Relaxed point defects in CdAs2O6 (P-31m)

Each is one defect in a periodic cell, named by the atoms that it adds and removes. Nearby atoms may have rearranged, and its site needn't be the most stable one. Unless it was free, the lattice is the bulk crystal's, which may come from another functional.

One O vacancy (As24Cd12O71), relaxed in r2SCAN:
107
Lattice="9.6908 0 -4.9035 -4.8454 8.3924 -4.9035 4.8454 8.3924 4.9035" pbc="T T T"
As 4.857 5.628 -7.385
As 4.857 11.157 -7.385
O 5.46 4.223 -6.365
O 3.332 5.781 -6.371
O 8.15 5.796 -6.389
O 0.905 6.811 -6.354
O 3.001 8.392 -6.352
O 0.905 9.974 -6.354
O 3.332 11.004 -6.371
O 8.15 10.989 -6.389
O 5.46 12.562 -6.365
O 8.161 2.624 -6.346
O 5.732 6.856 -6.344
O -1.85 8.392 -6.31
O 5.732 9.929 -6.344
O 8.161 14.161 -6.346
O 7.936 8.392 -6.182
Cd 7.268 4.225 -4.924
Cd 0.052 8.392 -4.936
Cd 4.82 8.392 -4.892
Cd 7.268 12.56 -4.924
O 8.779 1.541 -3.501
O 6.35 2.619 -3.499
O 4.235 4.196 -3.487
O 9.092 4.174 -3.499
O 1.512 5.773 -3.49
O 6.35 5.773 -3.479
O 3.933 6.813 -3.474
O 8.769 6.796 -3.479
O -0.888 6.864 -3.503
O 1.835 8.392 -3.48
O 6.655 8.392 -3.461
O -0.888 9.921 -3.503
O 3.933 9.972 -3.474
O 8.769 9.988 -3.479
O 1.512 11.012 -3.49
O 6.35 11.012 -3.479
O 4.235 12.589 -3.487
O 9.092 12.611 -3.499
O 6.35 14.166 -3.499
O 8.779 15.243 -3.501
As 7.257 1.397 -2.477
As 4.836 2.797 -2.471
As -0.017 5.612 -2.481
As 4.84 5.592 -2.455
As 9.679 5.572 -2.466
As 2.419 6.991 -2.453
As 7.265 6.99 -2.454
As 12.095 6.984 -2.469
As 2.419 9.794 -2.453
As 7.265 9.794 -2.454
As 12.095 9.801 -2.469
As -0.017 11.173 -2.481
As 4.84 11.193 -2.455
As 9.679 11.213 -2.466
As 4.836 13.988 -2.471
As 7.257 15.388 -2.477
As -2.413 7.096 -2.445
As -2.413 9.689 -2.445
O 0.89 1.578 -1.428
O 3.323 2.621 -1.438
O 0.575 4.207 -1.446
O 5.443 4.189 -1.444
O 3.328 5.765 -1.434
O 8.173 5.754 -1.435
O 0.907 6.812 -1.444
O 5.755 6.808 -1.427
O 10.587 6.802 -1.447
O 3.02 8.392 -1.428
O 7.874 8.392 -1.431
O 12.678 8.392 -1.444
O 0.907 9.973 -1.444
O 5.755 9.977 -1.427
O 10.587 9.983 -1.447
O 3.328 11.02 -1.434
O 8.173 11.031 -1.435
O 0.575 12.578 -1.446
O 5.443 12.596 -1.444
O 3.323 14.164 -1.438
O 0.89 15.207 -1.428
Cd 14.449 8.392 -0.067
Cd 2.393 4.174 -0.007
Cd 7.26 4.184 -0.013
Cd 0.038 8.392 0.026
Cd 4.841 8.392 -0.009
Cd 9.683 8.392 -0.018
Cd 2.393 12.61 -0.007
Cd 7.26 12.601 -0.013
O 1.496 2.54 1.383
O 4.229 4.189 1.404
O 1.501 5.767 1.408
O 6.346 5.772 1.431
O 3.924 6.817 1.423
O 8.766 6.825 1.427
O 1.814 8.392 1.416
O 6.652 8.392 1.436
O 11.492 8.392 1.407
O 3.924 9.968 1.423
O 8.766 9.96 1.427
O 1.501 11.018 1.408
O 6.346 11.012 1.431
O 4.229 12.596 1.404
O 1.496 14.245 1.383
As 4.829 5.584 2.439
As 4.829 11.201 2.439
As 7.254 6.993 2.456
As 7.254 9.791 2.456
